Relaxed structures: P213 RhSi(100) on P4/nmm PrOI(001)

4 cells of RhSi(100) on 5 of PrOI(001), with [001] along [120]; the film is strained by −1.9% and −1.9% in the plane and +2.7% along its normal. The learned potential PET-MAD placed the film on the substrate, for up to three pairs of terminations. DFT then relaxed up to 6 Å on each side of the interface, with the rest of the substrate held and the rest of the film rigid, and the same atoms of each slab alone.

The interface (20 I, 20 O, 20 Pr, 40 Rh and 40 Si atoms), relaxed in r2SCAN+rVV10:
140
Lattice="4.1046 8.2093 0 -8.2093 4.1046 0 0 0 43.2" pbc="T T F"
I -6.155 4.103 7.276
I -2.05 4.103 7.276
I -6.155 8.208 7.276
I -2.05 8.208 7.276
I 2.054 8.208 7.276
Pr 0.004 2.047 9.213
Pr -4.101 6.152 9.213
Pr 0.004 6.152 9.213
Pr -4.101 10.256 9.213
Pr 0.004 10.256 9.213
O -2.05 2.049 10.42
O -8.205 4.103 10.421
O -4.1 4.103 10.421
O 0.004 4.103 10.421
O -6.154 6.154 10.42
O -2.05 6.154 10.42
O 2.055 6.154 10.42
O -4.1 8.208 10.421
O 0.004 8.208 10.421
O -2.05 10.258 10.42
Pr -6.157 4.105 11.638
Pr -2.052 4.105 11.638
Pr 2.052 4.105 11.638
Pr -2.052 8.209 11.638
Pr 2.052 8.209 11.638
I -4.105 2.052 13.517
I 0 2.052 13.517
I -4.105 6.157 13.517
I 0 6.157 13.517
I -4.105 10.262 13.517
I -6.157 4.105 16.638
I -2.052 4.105 16.638
I 2.052 4.105 16.638
I -2.052 8.209 16.638
I 2.052 8.209 16.638
Pr -4.105 2.052 18.517
Pr 0 2.052 18.517
Pr -4.105 6.157 18.517
Pr 0 6.157 18.517
Pr -4.105 10.262 18.517
O -2.049 2.049 19.704
O -4.101 4.1 19.687
O -0.002 4.102 19.706
O -6.158 6.151 19.685
O -2.053 6.161 19.684
O 2.046 6.159 19.702
O -4.108 8.214 19.689
O -0.002 8.215 19.704
O -2.052 10.261 19.718
O -4.105 12.308 19.71
Pr -6.142 4.107 20.876
Pr -2.059 4.11 20.876
Pr -6.155 8.202 20.871
Pr -2.059 8.204 20.877
Pr 2.047 8.21 20.879
I -4.101 6.171 22.673
I 0.103 1.977 22.755
I -4.014 2.125 22.811
I -0.112 6.196 22.755
I -4.213 10.198 22.794
Rh -2.993 3.099 25.714
Rh -7.073 5.215 25.736
Rh -0.9 7.204 25.718
Rh -4.985 9.334 25.691
Si -4.703 4.87 25.833
Si -2.598 8.953 25.841
Si -0.64 2.846 25.87
Si 1.467 6.938 25.87
Si -1.926 5.126 26.417
Si -5.994 7.231 26.458
Si 0.132 9.23 26.488
Si -3.952 11.334 26.529
Rh 0.49 4.846 26.637
Rh -3.627 6.916 26.64
Rh 2.53 8.957 26.647
Rh -1.591 11.011 26.642
Rh 0.263 2.422 28.084
Si -2.228 2.666 28.062
Rh -3.836 4.469 28.074
Si -6.318 4.735 28.056
Rh 2.327 6.511 28.088
Si -0.163 6.76 28.061
Rh -1.776 8.566 28.093
Si -4.255 8.829 28.054
Si 1.27 4.462 28.959
Rh -1.163 4.686 28.978
Si -2.834 6.513 28.953
Rh -5.267 6.749 28.975
Si 3.323 8.577 28.961
Rh 0.891 8.791 28.983
Si -0.781 10.627 28.953
Rh -3.216 10.86 28.981
Rh -2.966 3.044 30.446
Rh -7.066 5.097 30.448
Rh -0.91 7.143 30.448
Rh -5.012 9.197 30.447
Si -0.503 2.787 30.466
Si -4.606 4.84 30.463
Si 1.552 6.888 30.468
Si -2.552 8.942 30.465
Si -1.91 5.091 31.34
Si -6.014 7.144 31.34
Si 0.142 9.196 31.34
Si -3.962 11.248 31.34
Rh 0.509 4.855 31.35
Rh -3.595 6.907 31.35
Rh 2.562 8.96 31.35
Rh -1.543 11.012 31.35
Rh 0.273 2.404 32.807
Si -2.185 2.66 32.844
Rh -3.832 4.456 32.807
Si -6.29 4.713 32.844
Rh 2.325 6.508 32.807
Si -0.133 6.765 32.844
Rh -1.78 8.561 32.807
Si -4.238 8.817 32.844
Si 1.279 4.46 33.733
Rh -1.146 4.705 33.68
Si -2.826 6.513 33.733
Rh -5.25 6.757 33.68
Si 3.331 8.565 33.733
Rh 0.907 8.809 33.68
Si -0.774 10.617 33.733
Rh -3.198 10.862 33.68
Rh -2.94 3.078 35.155
Rh -7.045 5.13 35.155
Rh -0.888 7.183 35.155
Rh -4.992 9.235 35.155
Si -0.49 2.775 35.298
Si -4.595 4.827 35.298
Si 1.562 6.88 35.298
Si -2.543 8.932 35.298
Rh 0.475 4.821 35.987
Si -1.963 5.139 36.007
Rh -3.63 6.874 35.987
Si -6.068 7.191 36.007
Rh 2.527 8.926 35.987
Si 0.089 9.244 36.007
Rh -1.578 10.978 35.987
Si -4.016 11.296 36.007

The strained slab of P213 RhSi(100) alone (40 Rh and 40 Si atoms), relaxed in r2SCAN+rVV10:
80
Lattice="4.1046 8.2093 0 -8.2093 4.1046 0 0 0 24" pbc="T T F"
Si -0.611 2.807 6.914
Rh -2.981 3.111 6.866
Si -4.716 4.859 6.914
Rh -7.086 5.163 6.866
Si 1.441 6.912 6.914
Rh -0.929 7.216 6.866
Si -2.664 8.964 6.914
Rh -5.034 9.268 6.866
Si -1.929 5.131 7.575
Si -6.034 7.184 7.575
Si 0.123 9.236 7.575
Si -3.982 11.288 7.575
Rh 0.458 4.839 7.731
Rh -3.647 6.892 7.731
Rh 2.51 8.944 7.731
Rh -1.594 10.996 7.731
Rh 0.242 2.423 9.187
Si -2.228 2.672 9.155
Rh -3.862 4.475 9.187
Si -6.332 4.724 9.155
Rh 2.295 6.528 9.187
Si -0.175 6.776 9.155
Rh -1.81 8.58 9.187
Si -4.28 8.829 9.155
Si 1.251 4.474 10.049
Si -2.854 6.526 10.049
Si 3.303 8.578 10.049
Si -0.801 10.631 10.049
Rh -1.181 4.701 10.074
Rh -5.285 6.753 10.074
Rh 0.872 8.805 10.074
Rh -3.233 10.858 10.074
Rh -2.981 3.047 11.543
Rh -7.085 5.099 11.543
Rh -0.928 7.151 11.543
Rh -5.033 9.204 11.543
Si -0.52 2.791 11.56
Si -4.625 4.843 11.56
Si 1.533 6.896 11.56
Si -2.572 8.948 11.56
Rh 0.488 4.861 12.445
Si -1.931 5.097 12.435
Rh -3.617 6.913 12.445
Si -6.036 7.149 12.435
Rh 2.54 8.966 12.445
Si 0.121 9.202 12.435
Rh -1.564 11.018 12.445
Si -3.984 11.254 12.435
Rh 0.251 2.41 13.902
Si -2.207 2.666 13.939
Rh -3.853 4.462 13.902
Si -6.311 4.718 13.939
Rh 2.304 6.514 13.902
Si -0.154 6.771 13.939
Rh -1.801 8.567 13.902
Si -4.259 8.823 13.939
Si 1.257 4.466 14.828
Rh -1.167 4.71 14.774
Si -2.847 6.519 14.828
Rh -5.271 6.763 14.774
Si 3.31 8.571 14.828
Rh 0.885 8.815 14.774
Si -0.795 10.623 14.828
Rh -3.219 10.867 14.774
Rh -2.961 3.084 16.25
Rh -7.066 5.136 16.25
Rh -0.909 7.189 16.25
Rh -5.014 9.241 16.25
Si -0.512 2.781 16.392
Si -4.616 4.833 16.392
Si 1.541 6.886 16.392
Si -2.564 8.938 16.392
Rh 0.453 4.827 17.081
Si -1.985 5.145 17.102
Rh -3.651 6.88 17.081
Si -6.089 7.197 17.102
Rh 2.506 8.932 17.081
Si 0.068 9.25 17.102
Rh -1.599 10.984 17.081
Si -4.037 11.302 17.102
